Relaxed structures from a DFT study of a vacancy of O next to interstitial H in ZrO2 (P21/c); on the O site with 4 Zr at 2.15 to 2.27 Å

They can include metastable forms, forms that only their symmetry keeps from distorting, and reference structures, such as a clean host or a free molecule. Many lattices were held, and may come from another functional. Learned potentials proposed many of the starting structures, and made any amorphous part.

A supercell with the defect (1 H, 95 O and 48 Zr atoms, charge -1), relaxed in r2SCAN:
144
Lattice="-4.2917 -10.4497 -5.2508 4.2917 -10.4497 5.2508 -11.1685 5.2249 5.2802" pbc="T T T"
Zr -3.388 -10.228 -3.733
O -4.955 -9.102 -2.743
O -4.484 -11.788 -2.504
O -4.481 -6.565 -2.502
O -2.621 -14.776 -1.828
O -2.623 -9.561 -1.826
O -7.774 -9.547 -1.81
O -2.618 -4.325 -1.822
Zr -6.055 -10.663 -1.506
Zr -6.055 -5.447 -1.512
Zr -3.822 -13.279 -1.094
Zr -8.98 -8.052 -1.085
Zr -3.817 -8.055 -1.099
O -2.097 -17.387 -0.8
O -2.098 -12.175 -0.801
O -7.227 -12.148 -0.766
O -12.415 -6.945 -0.79
O -7.258 -6.942 -0.786
O -2.094 -6.946 -0.807
O -0.238 -19.626 -0.119
O -5.39 -14.409 -0.109
O -0.234 -14.399 -0.115
O -10.549 -9.2 -0.099
O -5.387 -9.179 -0.111
O -0.259 -9.18 -0.125
O -10.546 -3.961 -0.101
O -5.395 -3.959 -0.092
O -0.244 -3.944 -0.125
O -4.893 -11.727 0.131
O -10.076 -6.502 0.142
O -4.914 -6.496 0.118
O -3.046 -13.964 0.804
O -8.214 -8.731 0.82
O -3.053 -8.726 0.807
O -13.356 -3.51 0.823
O -8.207 -3.51 0.824
O -3.055 -3.508 0.811
Zr -1.328 -18.062 1.105
Zr -6.509 -12.844 1.113
Zr -1.333 -12.846 1.109
Zr -11.643 -7.616 1.123
Zr -6.498 -7.605 1.129
Zr -1.331 -7.618 1.102
Zr -11.635 -2.401 1.125
Zr -6.494 -2.39 1.128
Zr -1.343 -2.387 1.114
Zr -4.253 -15.457 1.537
Zr 0.92 -15.442 1.519
Zr -9.411 -10.243 1.538
Zr -4.247 -10.238 1.527
Zr 0.886 -10.233 1.541
Zr -4.254 -5.018 1.543
Zr 0.899 -4.991 1.516
Zr -4.255 0.225 1.54
Zr -9.379 -5.022 1.559
O -2.53 -16.567 1.837
O -7.693 -11.345 1.843
O -2.529 -11.35 1.824
O -12.839 -6.12 1.849
O -7.677 -6.116 1.849
O -2.52 -6.11 1.813
O -2.539 -0.894 1.847
O -7.702 -0.906 1.852
O -5.819 -14.333 2.52
O -0.666 -14.333 2.518
O -10.978 -9.1 2.529
O -5.825 -9.113 2.513
O -0.682 -9.106 2.52
O -10.967 -3.888 2.534
O -0.663 -3.88 2.51
O -5.826 1.349 2.527
O -5.825 -3.867 2.568
O -5.315 -6.57 2.735
O -0.183 -6.565 2.743
O -5.351 -17.01 2.761
O -10.506 -11.774 2.775
O -5.353 -11.796 2.758
O -0.213 -11.795 2.762
O -10.498 -6.566 2.773
O -10.503 -1.343 2.767
O -5.354 -1.322 2.752
O -8.648 -14.765 3.421
O -3.479 -14.78 3.44
O -8.647 -9.575 3.441
O -3.48 -9.591 3.424
O 1.664 -9.545 3.44
O -3.45 -4.329 3.419
O -8.642 0.891 3.446
O -8.625 -4.326 3.485
Zr -6.953 -15.884 3.719
Zr -1.771 -10.675 3.746
Zr -1.756 -5.454 3.735
Zr -12.069 -0.211 3.748
Zr -6.925 -0.233 3.745
Zr -12.067 -10.655 3.767
Zr -6.918 -10.669 3.75
Zr -12.072 -5.45 3.757
Zr -6.862 -5.396 3.824
Zr -4.675 -8.067 4.138
Zr -4.656 -2.847 4.147
Zr -9.828 -13.284 4.16
Zr -4.688 -13.288 4.166
Zr 0.471 -13.281 4.165
Zr -9.81 -8.055 4.175
Zr 0.469 -8.053 4.162
Zr -9.846 -2.839 4.172
Zr -9.844 2.401 4.152
O -2.914 -6.987 4.424
O -8.111 -12.17 4.475
O -2.965 -12.178 4.472
O 2.174 -12.154 4.49
O -8.083 -6.986 4.452
O -8.112 -1.747 4.476
O -6.247 -9.199 5.143
O -1.086 -9.191 5.147
O -5.62 -6.593 5.335
O -10.928 -11.711 5.403
O -5.774 -11.731 5.391
O -0.628 -11.727 5.389
O -10.933 -6.493 5.401
O -0.611 -6.495 5.384
O -10.931 -1.257 5.394
O -5.793 -1.316 5.39
O -10.934 3.957 5.392
H -7.075 -4.868 5.728
O -3.888 -8.767 6.049
O -9.052 -8.731 6.071
O 1.246 -8.725 6.064
O -9.13 -3.466 6.115
O -3.932 -3.498 6.06
O -9.075 1.727 6.065
Zr -7.342 -7.532 6.336
Zr -2.213 -7.608 6.366
Zr -7.391 -2.386 6.4
Zr -5.189 -4.998 6.704
Zr -5.122 -10.217 6.783
O -8.543 -11.343 7.101
O -3.401 -6.116 7.066
O -8.538 -0.867 7.097
O -8.655 -6.187 7.185
O -6.681 -9.084 7.768
O -6.698 -3.84 7.788
O -6.236 -6.543 8.001
Zr -7.796 -5.446 9.008
